Relaxed point defects in C3H5NS2 (P-1)

Each is one defect in a periodic cell, named by the atoms that it adds and removes. Nearby atoms may have rearranged, and its site needn't be the most stable one. Unless it was free, the lattice is the bulk crystal's, which may come from another functional.

One H vacancy (C24H39N8S16, charge +1), loosely relaxed in r2SCAN+rVV10:
87
Lattice="-3.9758 -6.2031 -7.2365 -10.7512 0.0077 0.1683 -5.3771 5.9538 -7.2029" pbc="T T T"
H -14.137 0.164 -13.432
C -13.438 0.663 -12.752
H -13.093 -0.071 -12.016
H -8.001 -0.005 -11.73
C -18.383 1.023 -11.691
N -8.625 1.991 -11.73
S -10.659 -1.505 -11.605
S -16.163 -1.564 -11.498
H -14.932 1.575 -11.479
H -9.449 1.866 -11.102
S -17.002 1.178 -10.231
H -7.109 -2.158 -10.092
H -12.411 -2.111 -10.082
S -11.235 1.239 -9.952
H -14.168 -0.388 -9.685
C -6.718 2.653 -9.598
N -13.217 -2.231 -9.453
H -8.821 -0.409 -9.495
N -16.771 3.761 -9.515
N -11.323 3.876 -9.455
C -8.462 -3.493 -9.357
N -7.902 -2.293 -9.449
C -13.748 -3.434 -9.267
C -11.803 2.655 -9.267
C -13.88 -1.07 -8.877
C -8.519 -1.167 -8.764
S -8.101 2.741 -8.591
H -16.038 -1.135 -8.506
H -10.665 -1.201 -8.357
H -14.075 4.852 -8.355
S -9.872 -3.468 -8.348
S -15.181 -3.363 -8.285
H -13.18 -0.536 -8.223
S -13.141 2.643 -8.159
C -7.79 4.495 -8.188
C -15.117 -1.558 -8.097
H -7.793 -0.719 -8.074
C -9.753 -1.686 -8.002
C -13.139 4.453 -7.958
H -5.227 1.102 -7.493
H -6.973 -4.822 -7.4
H -10.448 1.184 -7.236
H -7.628 4.561 -7.109
H -15.045 -1.322 -7.033
H -9.655 -1.542 -6.923
H -13.065 4.678 -6.892
H -12.885 -5.08 -6.625
C -5.117 1.366 -6.439
C -6.871 -4.687 -6.32
S -5.012 3.174 -6.281
H -7.141 0.542 -6.249
C -10.315 1.344 -6.163
H -4.188 0.934 -6.061
H -5.924 -5.114 -5.982
S -6.861 -2.901 -5.968
H -12.244 0.323 -5.999
S -12.303 -2.859 -5.921
S -10.169 3.131 -5.858
H -11.276 -5.062 -5.842
C -12.291 -4.667 -5.798
H -9.4 0.853 -5.823
C -6.334 0.916 -5.607
C -11.531 0.85 -5.356
C -6.27 3.248 -5.082
C -8.268 -2.964 -4.963
N -8.745 -4.2 -4.869
C -13.677 -2.737 -4.865
H -6.061 0.112 -4.915
N -6.813 2.063 -4.851
C -11.625 3.2 -4.907
N -12.183 2.009 -4.765
S -3.666 -1.325 -4.637
H -11.212 0.165 -4.562
S -8.889 -1.586 -4.241
H -13.002 1.895 -4.145
H -7.545 1.946 -4.13
H -10.564 -2.116 -2.955
H -5.216 -1.912 -2.957
S -3.959 1.306 -2.859
S -9.195 1.32 -2.627
H -12.194 -0.268 -2.385
H -6.864 -0.195 -2.257
C -1.175 -1.021 -1.795
C -6.553 -0.962 -1.541
H -3.296 -0.88 -1.267
H -11.149 -0.584 -0.989
H -5.81 -0.515 -0.87

One H vacancy (C24H39N8S16, charge -1), loosely relaxed in r2SCAN+rVV10:
87
Lattice="-3.9758 -6.2031 -7.2365 -10.7512 0.0077 0.1683 -5.3771 5.9538 -7.2029" pbc="T T T"
H -8.884 0.256 -13.362
H -14.405 0.267 -13.196
H -11.513 0.621 -13.073
H -16.767 0.84 -13.002
C -18.901 0.764 -12.554
C -13.639 0.758 -12.587
H -7.816 0.047 -11.958
H -13.363 0.065 -11.786
S -16.204 -1.611 -11.517
S -10.788 -1.581 -11.493
H -9.553 1.772 -11.414
H -14.965 1.911 -11.316
H -7.102 -2.104 -10.161
H -12.485 -2.068 -10.043
S -11.269 1.2 -9.99
S -16.576 1.177 -9.858
H -8.793 -0.336 -9.591
N -7.895 -2.227 -9.51
H -14.22 -0.313 -9.481
N -11.319 3.826 -9.47
N -13.284 -2.194 -9.4
C -13.832 -3.394 -9.274
C -8.43 -3.426 -9.341
C -11.86 2.623 -9.341
C -17.085 2.645 -9.132
N -16.445 3.749 -9.037
C -8.499 -1.082 -8.845
C -13.906 -1.056 -8.74
S -7.991 2.633 -8.571
H -10.643 -1.121 -8.425
S -13.318 2.647 -8.418
S -15.246 -3.358 -8.256
S -9.826 -3.378 -8.304
H -16.037 -1.079 -8.305
H -7.76 -0.614 -8.186
C -13.265 4.443 -8.155
C -9.724 -1.58 -8.054
H -13.176 -0.581 -8.075
C -15.126 -1.569 -7.952
C -7.804 4.348 -8.035
H -5.037 1.337 -7.433
H -7.178 -5.064 -7.292
H -10.531 1.139 -7.34
H -12.435 -4.904 -7.237
H -13.236 4.634 -7.079
H -9.618 -1.386 -6.983
H -15.015 -1.409 -6.877
H -7.769 4.387 -6.942
H -6.887 0.472 -6.292
C -10.391 1.342 -6.276
C -4.933 1.454 -6.35
C -7.031 -4.824 -6.236
C -12.322 -4.685 -6.172
S -6.809 -3.028 -6.068
H -12.304 0.301 -6.042
H -9.442 0.913 -5.951
S -10.332 3.14 -6.036
S -4.823 3.225 -5.964
S -12.254 -2.882 -5.947
H -14.764 0.979 -5.844
C -6.158 0.902 -5.597
C -11.562 0.815 -5.422
C -8.212 -2.821 -5.046
C -11.692 3.165 -4.959
C -6.243 3.212 -4.971
N -3.396 -4.053 -4.875
C -13.639 -2.837 -4.9
H -5.867 0.118 -4.89
N -6.784 2.005 -4.88
N -8.813 -3.98 -4.805
N -12.194 1.953 -4.769
H -11.207 0.106 -4.666
S -8.675 -1.328 -4.486
S -3.452 -1.411 -4.431
H -7.589 1.853 -4.254
H -12.958 1.818 -4.089
H -5.124 -1.991 -2.879
S -3.917 1.337 -2.759
S -9.325 1.379 -2.727
H -6.872 -0.261 -2.428
H -12.064 -0.414 -2.136
C -6.617 -0.992 -1.653
C -1.101 -1.114 -1.476
H -8.804 -1.103 -1.387
H -3.276 -1.011 -1.182
H -5.938 -0.511 -0.94
H -0.513 -0.55 -0.739

One N vacancy (C24H40N7S16, charge -1), loosely relaxed in r2SCAN+rVV10:
87
Lattice="-3.9758 -6.2031 -7.2365 -10.7512 0.0077 0.1683 -5.3771 5.9538 -7.2029" pbc="T T T"
H -8.853 0.208 -13.354
H -14.387 0.232 -13.283
H -11.483 0.652 -13.137
H -16.746 0.829 -13.008
C -13.616 0.69 -12.653
C -18.878 0.734 -12.552
H -13.323 -0.053 -11.903
H -7.784 0.031 -11.947
S -10.743 -1.575 -11.568
S -16.2 -1.69 -11.53
H -9.556 1.738 -11.435
H -14.953 1.733 -11.294
H -7.128 -2.137 -10.166
H -12.453 -2.052 -10.096
S -11.247 1.195 -9.983
S -16.58 1.06 -9.949
H -8.814 -0.361 -9.585
N -7.921 -2.255 -9.515
H -14.198 -0.313 -9.54
N -11.317 3.826 -9.464
C -8.47 -3.453 -9.37
N -13.245 -2.181 -9.447
C -13.774 -3.388 -9.299
C -16.959 2.574 -9.311
C -11.839 2.617 -9.325
C -8.512 -1.107 -8.844
C -13.875 -1.045 -8.792
S -7.595 2.676 -8.522
H -8.663 4.801 -8.475
H -16.009 -1.105 -8.361
H -10.646 -1.12 -8.371
S -13.289 2.633 -8.376
S -15.174 -3.358 -8.261
S -9.861 -3.388 -8.332
H -7.765 -0.642 -8.194
H -13.148 -0.556 -8.135
C -13.235 4.428 -8.105
C -7.699 4.475 -8.072
C -15.086 -1.565 -7.995
C -9.727 -1.604 -8.034
H -5.116 1.321 -7.455
H -7.154 -5.061 -7.35
H -10.457 1.079 -7.33
H -12.42 -4.922 -7.239
H -9.593 -1.442 -6.962
H -7.774 4.488 -6.979
H -13.17 4.61 -7.029
H -14.983 -1.383 -6.922
C -4.965 1.391 -6.374
C -7.023 -4.827 -6.292
C -10.337 1.275 -6.262
C -12.306 -4.704 -6.175
H -6.877 0.343 -6.233
S -6.882 -3.027 -6.087
H -12.249 0.221 -6.07
H -4.06 0.851 -6.087
S -10.287 3.072 -6.022
S -12.249 -2.904 -5.95
H -9.394 0.845 -5.918
S -4.763 3.145 -5.95
C -6.181 0.88 -5.583
C -11.524 0.738 -5.433
C -8.249 -2.909 -5.007
N -6.852 2.035 -5.002
C -11.665 3.089 -4.969
C -6.238 3.21 -5.045
N -3.392 -4.085 -4.886
C -13.64 -2.867 -4.906
N -8.796 -4.096 -4.786
H -5.874 0.196 -4.784
N -12.172 1.875 -4.796
H -11.184 0.031 -4.669
S -8.741 -1.446 -4.383
S -3.468 -1.441 -4.435
H -7.653 1.911 -4.361
H -12.955 1.742 -4.14
H -5.137 -1.986 -2.894
S -3.98 1.314 -2.806
S -9.25 1.394 -2.75
H -6.9 -0.276 -2.416
H -11.333 -1.217 -1.935
H -1.551 0.264 -1.896
C -6.614 -0.996 -1.643
C -1.178 -0.629 -1.391
H -8.78 -1.097 -1.3
H -5.922 -0.498 -0.955
H -0.508 -0.32 -0.58

One interstitial C atom (C25H40N8S16, charge -2), relaxed in r2SCAN+rVV10:
89
Lattice="-3.9758 -6.2031 -7.2365 -10.7512 0.0077 0.1683 -5.3771 5.9538 -7.2029" pbc="T T T"
H -8.98 0.154 -13.548
H -14.305 0.428 -13.535
H -16.889 0.711 -12.923
C -13.56 0.798 -12.822
C -19.06 0.615 -12.634
H -8.057 -0.177 -12.084
H -13.318 -0.019 -12.134
N -9.032 1.688 -12.098
S -10.848 -1.564 -11.63
S -16.079 -1.479 -11.557
H -14.918 1.788 -11.441
H -9.415 1.465 -11.176
H -6.938 -2.193 -10.279
H -12.579 -2.062 -10.169
H -8.552 -0.324 -9.872
S -11.444 1.149 -9.869
S -16.494 1.279 -9.922
N -13.391 -2.199 -9.553
N -7.71 -2.218 -9.598
C -8.418 -3.316 -9.363
C -17.192 2.699 -9.372
N -11.37 3.789 -9.392
C -13.771 -3.443 -9.26
C -11.913 2.595 -9.188
C -8.203 -0.965 -9.053
H -13.9 -0.213 -9.109
C -13.767 -1.171 -8.6
H -7.383 -0.436 -8.559
S -7.909 2.674 -8.601
H -15.95 -1.284 -8.462
S -9.772 -3.049 -8.28
H -10.231 -0.717 -8.299
C -7.849 4.455 -8.253
C -9.335 -1.294 -8.089
S -15.002 -3.451 -8.035
S -13.227 2.674 -8.041
C -15.059 -1.636 -7.936
C -13.178 4.486 -7.937
H -11.126 5.216 -7.882
H -12.949 -1.101 -7.841
H -6.989 -4.824 -7.425
H -5.043 1.114 -7.403
H -12.455 -4.81 -7.177
H -7.689 4.596 -7.181
H -10.822 1.03 -7.146
H -9.076 -1.146 -7.042
H -15.094 -1.348 -6.88
H -13.192 4.784 -6.888
C -11.536 -1.871 -6.471
C -6.919 -4.664 -6.347
H -7.043 0.492 -6.339
C -5.032 1.362 -6.34
S -5.002 3.173 -6.176
C -12.434 -4.785 -6.086
C -10.549 1.208 -6.105
H -6.015 -5.132 -5.953
S -6.792 -2.879 -6.031
H -9.645 0.649 -5.864
H -4.139 0.943 -5.871
S -10.234 2.988 -5.871
H -12.449 0.239 -5.661
S -12.314 -2.958 -5.629
C -6.304 0.876 -5.625
C -3.165 -2.999 -5.091
C -11.689 0.833 -5.148
C -6.357 3.209 -5.079
C -8.17 -2.846 -4.982
N -8.743 -4.04 -4.879
H -6.062 0.069 -4.927
N -6.879 2.003 -4.906
C -11.637 3.215 -4.865
N -12.245 2.065 -4.615
S -3.796 -1.569 -4.418
H -11.309 0.212 -4.334
S -8.666 -1.439 -4.234
H -7.645 1.864 -4.222
H -13.064 2.014 -3.988
H -5.248 -2.046 -2.921
H -10.523 -1.862 -2.928
S -4.071 1.379 -2.783
H -1.711 -0.273 -2.675
S -9.216 1.331 -2.691
N -11.33 -2.021 -2.304
H -6.671 -0.185 -2.086
C -1.316 -0.918 -1.887
C -6.497 -1.037 -1.423
H -3.421 -1.049 -1.35
H -8.676 -1.061 -1.245
H -11.39 -0.318 -1.091

One interstitial C atom (C25H40N8S16, charge +1, atomic moments summing to 0.6 μB), loosely relaxed in r2SCAN+rVV10:
89
Lattice="-3.9758 -6.2031 -7.2365 -10.7512 0.0077 0.1683 -5.3771 5.9538 -7.2029" pbc="T T T"
H -14.342 0.248 -13.358
H -16.858 0.795 -13.019
C -8.545 -0.58 -12.807
C -13.611 0.752 -12.717
C -18.961 0.867 -12.568
H -18.418 -1.134 -12.269
H -13.281 0.036 -11.955
S -9.993 -1.251 -11.919
H -9.681 1.72 -11.485
S -16.107 -1.523 -11.432
H -15.041 1.75 -11.416
S -11.281 1.061 -10.038
H -6.954 -2.04 -9.936
S -16.72 1.25 -9.891
H -12.356 -1.84 -9.71
N -11.254 3.696 -9.488
H -14.344 -0.292 -9.383
H -8.616 -0.223 -9.406
C -11.806 2.504 -9.352
C -6.513 2.694 -9.432
C -13.709 -3.302 -9.257
C -8.437 -3.304 -9.334
N -7.783 -2.147 -9.331
N -13.231 -2.06 -9.247
C -8.382 -0.997 -8.666
C -14.005 -1 -8.618
S -15.204 -3.418 -8.38
S -9.93 -3.192 -8.448
H -5.388 -1.215 -8.393
S -7.911 2.771 -8.393
H -14.004 4.82 -8.383
S -13.204 2.555 -8.338
H -10.512 -0.872 -8.206
C -7.791 4.573 -8.169
H -7.66 -0.569 -7.961
C -13.081 4.346 -8.039
C -15.198 -1.661 -7.908
C -9.645 -1.475 -7.928
H -13.373 -0.46 -7.905
H -7.21 -4.778 -7.414
H -5.596 0.905 -7.365
H -10.413 1.204 -7.254
H -12.519 -4.852 -7.234
H -7.635 4.781 -7.108
H -4.362 -1.608 -6.99
H -12.949 4.514 -6.966
H -9.522 -1.452 -6.843
H -15.459 5.363 -6.461
C -7.045 -4.672 -6.34
C -5.273 1.117 -6.342
S -4.674 2.827 -6.322
C -12.394 -4.651 -6.158
C -10.318 1.41 -6.186
H -6.116 -5.178 -6.067
H -4.437 0.468 -6.065
H -12.293 0.466 -6.049
S -10.234 3.211 -5.957
S -12.274 -2.865 -5.867
S -6.879 -2.909 -5.938
H -9.398 0.963 -5.805
H -7.313 0.587 -5.747
C -11.537 0.906 -5.388
C -6.411 1.026 -5.317
C -5.889 3.332 -5.229
C -2.964 -2.837 -5.047
N -8.868 -4.067 -4.857
N -3.491 -4.081 -4.914
C -8.3 -2.872 -4.944
C -11.595 3.247 -4.875
N -6.71 2.384 -4.849
H -11.233 0.143 -4.664
N -12.116 2.045 -4.692
H -6.117 0.423 -4.452
S -3.557 -1.421 -4.393
S -8.826 -1.45 -4.238
H -12.917 1.928 -4.053
H -7.448 2.478 -4.123
H -5.092 -2.116 -2.945
H -10.55 -1.953 -2.902
S -3.983 1.479 -2.84
S -9.045 1.569 -2.756
H -12.351 -0.228 -2.466
H -6.812 -0.391 -2.41
N -11.352 -2.056 -2.256
C -1.237 -0.895 -1.839
C -6.495 -1.105 -1.644
H -3.351 -0.92 -1.285
H -11.254 -0.323 -1.083
H -5.763 -0.611 -0.997

One interstitial H atom (C24H41N8S16, charge -1), loosely relaxed in r2SCAN+rVV10:
89
Lattice="-3.9758 -6.2031 -7.2365 -10.7512 0.0077 0.1683 -5.3771 5.9538 -7.2029" pbc="T T T"
H -8.868 0.161 -13.476
H -14.286 0.183 -13.2
H -16.769 0.727 -13.076
H -11.442 0.761 -13.137
C -18.9 0.665 -12.647
C -13.559 0.731 -12.597
H -18.573 -0.062 -11.896
H -13.215 0.033 -11.829
S -10.742 -1.587 -11.543
H -9.589 1.648 -11.514
S -16.147 -1.366 -11.441
H -14.983 1.748 -11.322
H -6.97 -2.114 -10.224
H -12.519 -2.082 -10.111
S -11.262 1.189 -9.978
S -16.707 1.254 -9.85
N -7.766 -2.311 -9.57
H -8.764 -0.471 -9.641
C -8.281 -3.53 -9.48
H -14.209 -0.334 -9.516
N -11.312 3.826 -9.506
N -13.293 -2.211 -9.441
C -13.819 -3.415 -9.269
C -11.823 2.62 -9.319
C -6.493 2.669 -9.326
N -16.699 3.876 -9.315
C -8.444 -1.212 -8.902
C -13.898 -1.07 -8.768
S -9.718 -3.562 -8.495
H -10.581 -1.321 -8.462
H -16.041 -1.131 -8.363
S -13.215 2.657 -8.281
S -7.871 2.699 -8.275
S -15.202 -3.372 -8.216
H -7.75 -0.716 -8.214
C -9.65 -1.787 -8.137
H -13.157 -0.606 -8.107
C -15.121 -1.574 -7.976
C -13.11 4.452 -8.005
C -7.782 4.499 -8.033
H -5.104 1.166 -7.394
H -12.42 -4.922 -7.309
H -7.158 -4.898 -7.312
H -10.721 1.168 -7.163
H -9.532 -1.662 -7.062
H -7.714 4.698 -6.962
H -15.026 -1.37 -6.907
H -12.956 4.625 -6.937
H -10.653 -0.397 -6.327
C -4.999 1.34 -6.32
C -12.311 -4.756 -6.234
C -7 -4.722 -6.246
H -6.987 0.424 -6.205
C -10.635 0.682 -6.192
S -10.169 3.739 -6.117
S -6.875 -2.93 -5.962
H -4.089 0.864 -5.951
S -4.867 3.129 -6.032
S -12.23 -2.965 -5.935
H -12.722 0.628 -5.771
H -9.677 0.951 -5.748
C -6.233 0.853 -5.536
C -11.799 0.962 -5.277
C -11.464 3.5 -5.06
N -3.422 -4.169 -4.963
C -6.256 3.188 -4.994
C -13.645 -2.953 -4.923
C -8.271 -2.877 -4.919
N -8.811 -4.075 -4.765
H -5.949 0.085 -4.808
N -6.808 1.994 -4.84
N -12.034 2.317 -4.801
S -3.453 -1.546 -4.402
H -11.706 0.333 -4.381
S -8.811 -1.448 -4.257
H -7.625 1.88 -4.222
H -12.789 2.34 -4.115
S -3.724 1.274 -2.951
H -5.134 -2.01 -2.942
H -10.534 -1.953 -2.765
S -9.304 1.354 -2.692
H -6.864 -0.252 -2.373
H -12.207 -0.179 -2.161
C -6.539 -0.989 -1.63
C -1.171 -0.95 -1.598
H -3.323 -1.005 -1.214
H -8.668 -1.042 -1.13
H -5.794 -0.533 -0.969
H -11.186 -0.496 -0.751

One interstitial N atom (C24H40N9S16, charge -3), loosely relaxed in r2SCAN+rVV10:
89
Lattice="-3.9758 -6.2031 -7.2365 -10.7512 0.0077 0.1683 -5.3771 5.9538 -7.2029" pbc="T T T"
H -9.04 0.247 -13.358
H -14.265 0.552 -13.27
H -11.393 0.79 -13.186
H -16.903 0.618 -13.042
C -19.028 0.719 -12.555
C -13.475 0.88 -12.58
H -13.147 0.013 -11.994
H -7.995 -0.018 -11.957
N -13.985 1.966 -11.757
S -10.857 -1.695 -11.697
H -9.68 1.78 -11.457
S -16.166 -1.55 -11.387
H -14.685 1.704 -11.062
H -12.575 -1.982 -10.149
H -7.162 -2.03 -10.087
S -11.312 1.076 -10.135
C -12.222 2.653 -9.981
S -16.794 1.145 -9.907
N -7.973 -2.182 -9.469
N -13.327 -2.127 -9.461
C -6.487 2.629 -9.461
N -11.337 3.703 -9.524
H -14.154 -0.209 -9.364
C -13.826 -3.353 -9.276
C -8.465 -3.41 -9.317
H -8.62 -0.203 -9.152
C -13.872 -1.023 -8.692
H -10.687 -1.222 -8.648
C -8.509 -1.138 -8.596
S -13.426 2.545 -8.551
H -16.019 -1.097 -8.296
S -7.781 2.771 -8.303
C -7.716 4.579 -8.268
H -14.041 4.876 -8.332
S -9.823 -3.43 -8.228
S -15.162 -3.336 -8.155
C -9.856 -1.622 -8.062
H -13.105 -0.636 -8.01
C -13.176 4.272 -8.043
H -11.17 5.12 -8.005
C -15.098 -1.541 -7.913
H -7.823 -0.982 -7.751
H -10.85 1.668 -7.585
H -5.475 1.094 -7.438
H -12.569 -4.974 -7.247
H -7.091 -4.478 -7.234
H -7.724 4.918 -7.229
H -9.916 -1.376 -6.984
H -13.069 4.289 -6.955
H -15.01 -1.346 -6.844
C -10.543 1.57 -6.54
H -9.646 0.952 -6.429
C -5.146 1.185 -6.4
H -4.194 0.667 -6.27
C -12.422 -4.809 -6.176
C -6.891 -4.533 -6.162
H -12.343 0.395 -6.225
S -4.905 2.946 -6.032
S -12.198 -3.031 -5.885
S -10.207 3.226 -5.87
H -6.903 -0.025 -5.833
C -11.631 0.984 -5.639
S -6.561 -2.857 -5.546
C -6.188 0.679 -5.394
N -9.212 -0.786 -5.248
C -6.357 3.038 -5.069
N -12.326 2.102 -5.014
C -11.682 3.276 -4.959
N -3.464 -4.063 -4.882
C -13.617 -2.887 -4.897
H -11.158 0.32 -4.898
N -6.92 1.844 -4.914
S -3.329 -1.407 -4.46
H -5.692 0.195 -4.546
H -13.096 1.945 -4.353
H -7.75 1.733 -4.31
C -7.66 -3.011 -4.108
S -8.622 -1.314 -3.916
H -5.253 -1.989 -3.011
H -10.408 -2.053 -2.891
S -3.897 1.392 -2.783
S -9.343 1.428 -2.74
N -11.338 -2.127 -2.394
H -6.814 -0.289 -2.156
H -11.923 -0.117 -2.249
C -11.778 -0.986 -1.602
H -3.209 -0.979 -1.589
C -6.533 -1.159 -1.548
H -11 -0.731 -0.87

One interstitial S atom (C24H40N8S17, charge +2), loosely relaxed in r2SCAN+rVV10:
89
Lattice="-3.9758 -6.2031 -7.2365 -10.7512 0.0077 0.1683 -5.3771 5.9538 -7.2029" pbc="T T T"
H -9.088 0.408 -13.425
H -16.93 0.826 -12.863
C -19.081 0.798 -12.561
H -14.279 -0.053 -12.532
C -13.425 0.507 -12.127
H -8.079 -0.011 -12.027
S -16.131 -1.544 -11.521
N -13.896 1.723 -11.479
H -12.919 -0.125 -11.394
S -10.644 -1.709 -11.333
H -9.609 1.83 -11.312
H -14.588 1.647 -10.691
H -6.813 -1.909 -10.206
H -12.629 -2.117 -10.044
H -8.612 -0.152 -9.909
S -16.547 1.232 -9.914
S -11.198 1.224 -9.868
C -8.314 -3.18 -9.749
N -7.701 -2.021 -9.643
N -13.387 -2.275 -9.375
H -14.329 -0.405 -9.376
N -11.283 3.859 -9.447
C -17.138 2.662 -9.26
N -16.575 3.859 -9.33
C -13.873 -3.503 -9.238
C -11.792 2.659 -9.235
C -8.376 -0.851 -9.101
S -10.033 -2.942 -9.041
C -14.012 -1.171 -8.662
H -10.5 -0.653 -8.6
S -7.881 2.688 -8.544
C -9.651 -1.311 -8.381
H -5.403 -1.283 -8.423
H -7.702 -0.337 -8.408
S -15.284 -3.518 -8.219
S -13.188 2.699 -8.21
C -7.739 4.457 -8.156
H -13.285 -0.726 -7.974
C -13.092 4.502 -7.96
C -15.227 -1.728 -7.896
H -5.163 1.135 -7.486
S -9.578 -4.151 -7.269
H -9.538 -1.403 -7.297
H -10.344 1.306 -7.331
H -12.499 -4.947 -7.172
H -7.579 4.548 -7.078
H -4.379 -1.576 -6.988
H -12.931 4.691 -6.896
H -6.954 -5.695 -6.828
S -7.759 -3.465 -6.591
C -5.069 1.316 -6.412
H -7.079 0.44 -6.294
C -10.219 1.437 -6.254
C -12.448 -4.692 -6.109
H -12.138 0.389 -6.125
S -4.981 3.112 -6.134
C -7.062 -5.005 -5.993
H -4.139 0.872 -6.044
S -12.358 -2.88 -5.947
H -9.286 0.969 -5.933
S -10.119 3.227 -5.917
H -6.085 -4.728 -5.574
C -6.289 0.801 -5.625
C -11.424 0.895 -5.464
C -2.964 -2.814 -5.043
H -6.004 -0.018 -4.956
C -6.247 3.088 -4.982
C -8.397 -3.059 -4.864
C -11.559 3.228 -4.945
N -3.483 -4.013 -4.812
N -6.816 1.913 -4.835
N -12.083 2.022 -4.828
H -11.108 0.182 -4.695
S -8.816 -1.537 -4.47
S -3.513 -1.362 -4.408
H -7.606 1.79 -4.171
H -12.9 1.887 -4.221
S -3.887 1.528 -3.016
H -5.11 -1.967 -2.894
H -10.375 -1.958 -2.723
S -9.271 1.305 -2.678
H -12.26 -0.321 -2.425
H -6.885 -0.25 -2.391
C -1.17 -0.958 -1.762
C -6.54 -0.949 -1.618
H -3.296 -1.004 -1.238
H -8.66 -1 -1.067
H -11.249 -0.356 -0.966
H -5.8 -0.43 -1

C in place of one H atom (C25H39N8S16, charge +1), relaxed in r2SCAN+rVV10:
88
Lattice="-3.9758 -6.2031 -7.2365 -10.7512 0.0077 0.1683 -5.3771 5.9538 -7.2029" pbc="T T T"
H -14.201 0.31 -13.48
H -8.951 0.185 -13.422
H -16.838 0.703 -13.043
C -13.503 0.764 -12.77
C -18.977 0.682 -12.594
H -13.147 -0.011 -12.084
H -7.926 -0.055 -12.001
S -10.817 -1.503 -11.641
H -9.639 1.694 -11.458
S -16.135 -1.527 -11.422
H -15.017 1.66 -11.34
H -7.268 -2.069 -10.092
H -12.524 -2.049 -10.138
S -11.331 1.249 -9.979
S -17.115 0.911 -9.565
N -16.591 3.565 -9.57
N -13.282 -2.214 -9.456
N -8.06 -2.245 -9.458
H -14.278 -0.372 -9.492
H -9.059 -0.403 -9.526
N -11.366 3.894 -9.492
C -8.527 -3.48 -9.329
C -13.767 -3.436 -9.303
C -6.634 2.443 -9.272
C -11.851 2.676 -9.281
C -8.757 -1.153 -8.789
C -13.919 -1.103 -8.76
H -10.913 -1.338 -8.49
S -9.941 -3.529 -8.315
S -15.131 -3.463 -8.232
H -16.043 -1.242 -8.246
S -7.856 2.95 -8.215
C -7.402 4.705 -8.209
C -9.985 -1.729 -8.07
H -8.075 -0.668 -8.084
H -13.181 -0.608 -8.118
S -13.161 2.694 -8.137
C -15.088 -1.67 -7.928
C -13.087 4.495 -7.897
H -7.01 -4.591 -7.371
H -12.495 -4.928 -7.26
H -10.44 1.242 -7.283
H -5.001 1.166 -7.308
H -7.133 4.967 -7.182
H -9.965 -1.517 -6.998
H -14.945 -1.495 -6.859
H -13.004 4.699 -6.828
C -6.953 -4.492 -6.285
C -12.379 -4.769 -6.185
H -6.899 0.431 -6.175
C -10.358 1.414 -6.206
C -4.934 1.38 -6.24
H -12.339 0.484 -6.138
S -4.832 3.184 -6.013
H -5.987 -4.849 -5.924
S -12.259 -2.981 -5.886
S -7.051 -2.699 -5.882
S -10.231 3.203 -5.904
H -9.448 0.94 -5.826
H -4.031 0.923 -5.832
C -6.191 0.906 -5.482
C -11.606 0.918 -5.449
C -6.27 3.26 -5.034
N -3.478 -4.134 -4.917
C -8.399 -2.956 -4.881
C -13.669 -2.931 -4.873
N -6.816 2.065 -4.87
C -11.64 3.249 -4.885
N -8.837 -4.173 -4.805
N -12.2 2.053 -4.76
H -11.339 0.149 -4.718
H -5.916 0.181 -4.706
S -3.438 -1.502 -4.358
H -7.618 1.955 -4.225
H -12.993 1.925 -4.113
S -9.188 -1.651 -3.959
C -10.284 -2.703 -3.229
H -5.184 -1.936 -2.925
S -3.924 1.331 -2.773
S -9.218 1.362 -2.773
H -11.903 -0.426 -2.652
H -6.738 -0.104 -2.107
C -11.613 -1.066 -1.815
C -6.48 -0.958 -1.472
H -2.9 -0.674 -1.322
H -10.742 -0.626 -1.327
H -8.629 -1.01 -1.078
H -5.684 -0.64 -0.789
